Relaxed structures: Pnma SrRuO3(101) on Fm-3m TbN(100)

1 cell of SrRuO3(101) on 5 of TbN(100), with [10-1] along [01-3]; the film is strained by −1.0% and −1.0% in the plane and +1.1% along its normal. The learned potential PET-MAD placed the film on the substrate, for up to three pairs of terminations. DFT then relaxed up to 6 Å on each side of the interface, with the rest of the substrate held and the rest of the film rigid, and the same atoms of each slab alone.

The interface (45 N, 36 O, 12 Ru, 12 Sr and 45 Tb atoms), relaxed in r2SCAN+rVV10:
150
Lattice="3.4758 6.9516 0 -6.9516 3.4758 0 0 0 46.08" pbc="T T F"
N -1.743 1.734 7.143
Tb -3.476 3.474 7.109
Tb 0 3.474 7.109
N -5.219 5.21 7.143
N -1.743 5.21 7.143
N 1.733 5.21 7.143
Tb -3.476 6.95 7.109
Tb 0 6.95 7.109
N -1.743 8.686 7.143
Tb -3.476 10.425 7.109
Tb -1.734 1.739 9.482
N -3.481 3.474 9.466
N -0.005 3.474 9.466
Tb -5.21 5.214 9.482
Tb -1.734 5.214 9.482
Tb 1.742 5.214 9.482
N -3.481 6.95 9.466
N -0.005 6.95 9.466
N 3.47 6.95 9.466
Tb -1.734 8.69 9.482
Tb 0 0 11.925
N -1.738 1.738 11.925
Tb -3.476 3.476 11.925
Tb 0 3.476 11.925
N -5.214 5.214 11.925
N -1.738 5.214 11.925
N 1.738 5.214 11.925
Tb -3.476 6.952 11.925
Tb 0 6.952 11.925
N -1.738 8.69 11.925
N 0 0 14.383
Tb -1.738 1.738 14.383
N -3.476 3.476 14.383
N 0 3.476 14.383
Tb -5.214 5.214 14.383
Tb -1.738 5.214 14.383
Tb 1.738 5.214 14.383
N -3.476 6.952 14.383
N 0 6.952 14.383
Tb -1.738 8.69 14.383
Tb 0 0 16.841
N -1.738 1.738 16.841
Tb -3.476 3.476 16.841
Tb 0 3.476 16.841
N -5.214 5.214 16.841
N -1.738 5.214 16.841
N 1.738 5.214 16.841
Tb -3.476 6.952 16.841
Tb 0 6.952 16.841
N -1.738 8.69 16.841
N 0 0 19.299
Tb -1.738 1.738 19.299
N -3.476 3.476 19.299
N 0 3.476 19.299
Tb -5.214 5.214 19.299
Tb -1.738 5.214 19.299
Tb 1.738 5.214 19.299
N -3.476 6.952 19.299
N 0 6.952 19.299
Tb -1.738 8.69 19.299
Tb 0 0 21.756
N -1.738 1.738 21.756
Tb -3.476 3.476 21.756
Tb 0 3.476 21.756
N -5.214 5.214 21.756
N -1.738 5.214 21.756
N 1.738 5.214 21.756
Tb -3.476 6.952 21.756
Tb 0 6.952 21.756
N -1.738 8.69 21.756
Tb 1.736 5.217 24.121
N -0.004 0.056 24.205
Tb -1.778 1.749 24.238
N 0.014 3.424 24.204
N -3.468 3.477 24.203
Tb -5.164 5.197 24.234
Tb -1.746 5.162 24.232
N -0.05 6.948 24.196
N -3.417 6.952 24.194
Tb -1.724 8.743 24.235
N 1.746 5.219 26.37
Tb 0.221 3.422 26.629
Tb -0.044 6.757 26.611
Tb 3.269 6.985 26.644
Tb -3.434 7.162 26.6
N -1.959 1.563 26.731
N -1.54 4.94 26.726
N -4.946 5.376 26.739
N -1.911 8.954 26.691
Tb -3.455 3.483 27.081
O 0.9 3.717 28.831
Ru -0.979 4.556 28.797
Ru -4.56 5.923 28.808
O -0.163 6.34 28.839
O -3.231 7.524 28.834
Ru 1.146 7.951 28.803
Ru -2.415 9.309 28.781
O -3.958 2.067 28.889
O 2.67 6.713 28.905
O -2.91 4.88 29.027
O -1.455 2.687 29.13
O -5.419 4.228 29.143
Sr 1.806 5.241 30.748
Sr -1.718 6.879 30.809
Sr 0.056 1.807 30.904
Sr -3.476 3.393 30.897
O -0.609 4.468 30.94
O -4.444 6.275 30.929
O 0.761 7.697 30.921
O -2.531 9.229 30.932
O -1.905 2.678 32.701
O -4.986 4.195 32.707
O -2.479 5.401 32.708
O 2.756 7.123 32.691
Ru -0.836 4.323 32.869
Ru -4.338 6.044 32.868
Ru 0.93 7.774 32.864
Ru -2.593 9.508 32.865
O 0.776 3.223 33.084
O 0.237 5.951 33.12
O -3.66 7.873 33.117
O -0.927 8.455 33.073
Sr -3.487 3.357 34.748
O -1.149 4.189 34.849
O -4.225 5.727 34.849
Sr -1.761 6.81 34.775
Sr 1.803 5.249 34.926
O 1.191 7.87 34.851
O -2.684 9.807 34.851
Sr 0.054 1.75 34.952
O 0.975 3.592 36.6
O -0.184 6.118 36.602
O -3.26 7.657 36.602
O -0.75 8.831 36.629
Ru -0.853 4.28 36.833
Ru -4.329 6.018 36.833
Ru 0.884 7.756 36.833
Ru -2.591 9.494 36.833
O 2.519 6.681 37.038
O -1.523 2.442 37.064
O -5.398 4.379 37.064
O -2.682 4.968 37.067
Sr -3.51 3.311 38.741
Sr -1.761 6.81 38.715
O -0.558 4.371 38.817
O -4.433 6.309 38.817
O 0.578 7.641 38.815
O -2.499 9.18 38.815
Sr 0.054 1.75 38.892
Sr 1.78 5.203 38.918

The strained slab of Pnma SrRuO3(101) alone (36 O, 12 Ru and 12 Sr atoms), relaxed in r2SCAN+rVV10:
60
Lattice="3.4758 6.9516 0 -6.9516 3.4758 0 0 0 24" pbc="T T F"
O 0.939 3.507 6.928
O -0.029 6.105 6.931
O -3.354 7.767 6.931
O -0.771 8.776 6.953
Ru -0.772 4.341 7.213
Ru -4.319 6.115 7.213
Ru 0.879 7.784 7.222
Ru -2.556 9.501 7.222
O -2.597 5.124 7.337
O -1.626 2.554 7.384
O -5.236 4.359 7.384
O 2.626 6.88 7.372
Sr -3.466 3.388 8.92
Sr -1.736 6.847 8.932
Sr 0.084 1.797 9.032
O -0.467 4.447 9.136
Sr 1.832 5.294 9.117
O -4.418 6.422 9.136
O 0.555 7.655 9.138
O -2.464 9.164 9.138
O 2.756 7.14 10.844
O -1.933 2.689 10.85
O -4.944 4.194 10.85
O -2.452 5.414 10.877
Ru -0.841 4.298 11.093
Ru -4.312 6.033 11.093
Ru 0.918 7.794 11.096
Ru -2.571 9.538 11.096
O 0.78 3.189 11.283
O 0.256 5.937 11.322
O -3.659 7.894 11.322
O -0.927 8.466 11.327
Sr -3.478 3.362 12.956
Sr -1.752 6.815 12.982
O -1.139 4.194 13.057
Sr 1.812 5.254 13.133
O -4.216 5.732 13.057
O 1.2 7.875 13.058
O -2.675 9.813 13.058
Sr 0.063 1.755 13.159
O 0.984 3.597 14.807
O -0.175 6.124 14.809
O -3.251 7.662 14.809
O -0.741 8.836 14.836
Ru -0.844 4.285 15.041
Ru -4.32 6.023 15.041
Ru 0.893 7.761 15.041
Ru -2.582 9.499 15.041
O 2.529 6.686 15.245
O -1.514 2.447 15.272
O -5.389 4.384 15.272
O -2.673 4.974 15.274
Sr -3.501 3.316 16.948
Sr -1.752 6.815 16.922
O -0.549 4.377 17.024
O -4.424 6.314 17.024
O 0.587 7.647 17.023
O -2.49 9.185 17.023
Sr 0.063 1.756 17.099
Sr 1.79 5.208 17.125

The interface (45 N, 36 O, 12 Ru, 12 Sr and 45 Tb atoms), relaxed in r2SCAN+rVV10:
150
Lattice="3.4758 6.9516 0 -6.9516 3.4758 0 0 0 46.08" pbc="T T F"
N -1.743 1.734 6.803
Tb -3.476 3.474 6.77
Tb 0 3.474 6.77
N -5.219 5.21 6.803
N -1.743 5.21 6.803
N 1.733 5.21 6.803
Tb -3.476 6.95 6.77
Tb 0 6.95 6.77
N -1.743 8.686 6.803
Tb -3.476 10.425 6.77
Tb -1.734 1.739 9.142
N -3.481 3.474 9.126
N -0.005 3.474 9.126
Tb -5.21 5.214 9.142
Tb -1.734 5.214 9.142
Tb 1.742 5.214 9.142
N -3.481 6.95 9.126
N -0.005 6.95 9.126
N 3.47 6.95 9.126
Tb -1.734 8.69 9.142
Tb 0 0 11.586
N -1.738 1.738 11.586
Tb -3.476 3.476 11.586
Tb 0 3.476 11.586
N -5.214 5.214 11.586
N -1.738 5.214 11.586
N 1.738 5.214 11.586
Tb -3.476 6.952 11.586
Tb 0 6.952 11.586
N -1.738 8.69 11.586
N 0 0 14.043
Tb -1.738 1.738 14.043
N -3.476 3.476 14.043
N 0 3.476 14.043
Tb -5.214 5.214 14.043
Tb -1.738 5.214 14.043
Tb 1.738 5.214 14.043
N -3.476 6.952 14.043
N 0 6.952 14.043
Tb -1.738 8.69 14.043
Tb 0 0 16.501
N -1.738 1.738 16.501
Tb -3.476 3.476 16.501
Tb 0 3.476 16.501
N -5.214 5.214 16.501
N -1.738 5.214 16.501
N 1.738 5.214 16.501
Tb -3.476 6.952 16.501
Tb 0 6.952 16.501
N -1.738 8.69 16.501
N 0 0 18.959
Tb -1.738 1.738 18.959
N -3.476 3.476 18.959
N 0 3.476 18.959
Tb -5.214 5.214 18.959
Tb -1.738 5.214 18.959
Tb 1.738 5.214 18.959
N -3.476 6.952 18.959
N 0 6.952 18.959
Tb -1.738 8.69 18.959
Tb 0 0 21.417
N -1.738 1.738 21.417
Tb -3.476 3.476 21.417
Tb 0 3.476 21.417
N -5.214 5.214 21.417
N -1.738 5.214 21.417
N 1.738 5.214 21.417
Tb -3.476 6.952 21.417
Tb 0 6.952 21.417
N -1.738 8.69 21.417
Tb -1.784 1.713 23.905
N -3.453 3.456 23.892
N -0.007 3.464 23.891
Tb -5.184 5.171 23.859
Tb -1.733 5.221 23.883
Tb 1.707 5.26 23.867
N -3.468 6.967 23.893
N -0.019 6.959 23.854
Tb -1.688 8.692 23.91
N -3.469 10.423 23.931
Tb 0.036 3.416 26.147
N -5.138 5.249 26.187
N 1.645 5.174 26.207
Tb -3.531 7.012 26.159
N -1.696 1.674 26.305
Tb -6.933 3.483 26.263
N -1.761 5.224 26.262
N -1.743 8.738 26.335
Tb -3.361 3.484 26.437
Tb -0.103 6.902 26.527
O -2.809 3.345 28.924
O -0.443 6.904 28.908
O -5.975 4.898 29.085
O -4.228 8.761 29.09
Sr -1.58 0.96 29.236
Sr -3.447 5.786 29.186
Sr -1.677 9.336 29.171
Sr 0.276 4.444 29.271
O -1.783 5.197 30.827
O -0.662 2.727 30.854
O -4.915 6.747 30.885
O -2.397 7.866 30.94
Ru -2.515 3.372 30.993
Ru -5.998 5.101 31.035
Ru -0.715 6.842 31.002
Ru -4.207 8.589 31.045
O -4.34 4.057 31.207
O 0.916 5.778 31.238
O 0.314 8.486 31.2
O 3.386 6.945 31.271
O -2.22 3.457 33.032
Sr -3.369 5.908 32.958
O -1.04 6.74 33.032
Sr -1.652 9.36 32.984
Sr -1.605 0.841 33.115
O 0.891 1.872 33.079
Sr 0.128 4.289 33.129
O -4.145 8.306 33.076
O -4.135 4.418 34.816
O 1.067 6.131 34.787
O -0.092 8.658 34.79
O -3.169 10.196 34.79
Ru -2.5 3.344 35.021
Ru -5.975 5.082 35.021
Ru -0.762 6.819 35.021
Ru -4.237 8.557 35.021
O -0.865 2.269 35.225
O 1.645 3.443 35.252
O -1.431 4.981 35.252
O -2.59 7.508 35.254
Sr -3.419 5.85 36.928
Sr -1.669 9.349 36.902
O -2.806 3.229 37.003
O -5.883 4.768 37.003
O 2.61 5.372 37.005
O -0.467 6.911 37.005
Sr 0.146 4.29 37.08
Sr 1.872 7.742 37.106
O -0.683 2.632 38.753
O -1.841 5.159 38.756
O -4.918 6.697 38.756
O -2.408 7.871 38.782
Ru -2.511 3.321 38.987
Ru -5.987 5.059 38.987
Ru -0.773 6.796 38.987
Ru -4.249 8.534 38.987
O -4.339 4.009 39.221
O 0.862 5.722 39.192
O 3.372 6.896 39.218
O 0.295 8.434 39.218

The strained slab of Pnma SrRuO3(101) alone (36 O, 12 Ru and 12 Sr atoms), relaxed in r2SCAN+rVV10:
60
Lattice="3.4758 6.9516 0 -6.9516 3.4758 0 0 0 24" pbc="T T F"
O -2.608 3.321 6.91
O -5.883 4.958 6.911
O -0.588 6.845 6.919
O -4.276 8.688 6.919
Sr 0.188 4.317 7.136
Sr -3.352 5.927 7.05
Sr -1.578 9.474 7.084
Sr 1.893 7.727 7.162
O -0.616 2.708 8.793
O -1.84 5.202 8.794
O -4.839 6.702 8.794
O -2.351 7.929 8.8
Ru -2.469 3.341 8.915
Ru -5.951 5.082 8.915
Ru -0.729 6.821 8.921
Ru -4.21 8.562 8.921
O -4.33 3.971 9.07
O 0.884 5.71 9.086
O 3.369 6.939 9.083
O 0.377 8.435 9.083
Sr -3.37 5.891 10.872
Sr -1.641 9.349 10.891
Sr -1.565 0.812 11.017
O 0.918 1.849 10.961
O -2.225 3.42 10.961
Sr 0.156 4.253 11.038
O -1.002 6.729 10.959
O -4.12 8.288 10.959
O -4.116 4.398 12.721
O 1.085 6.111 12.692
O -0.074 8.637 12.694
O -3.15 10.176 12.694
Ru -2.481 3.323 12.926
Ru -5.957 5.061 12.926
Ru -0.743 6.799 12.926
Ru -4.219 8.537 12.926
O -0.846 2.249 13.13
O 1.664 3.422 13.157
O -1.413 4.961 13.157
O -2.572 7.487 13.159
Sr -3.4 5.83 14.833
Sr -1.651 9.329 14.807
O -2.788 3.209 14.908
O -5.865 4.747 14.908
O 2.628 5.352 14.909
O -0.448 6.891 14.909
Sr 0.164 4.27 14.984
Sr 1.89 7.722 15.01
O -0.665 2.612 16.658
O -1.823 5.139 16.661
O -4.9 6.677 16.661
O -2.39 7.851 16.687
Ru -2.493 3.3 16.892
Ru -5.969 5.038 16.892
Ru -0.755 6.776 16.892
Ru -4.231 8.514 16.892
O -4.321 3.989 17.125
O 0.88 5.701 17.096
O 3.39 6.875 17.123
O 0.313 8.414 17.123
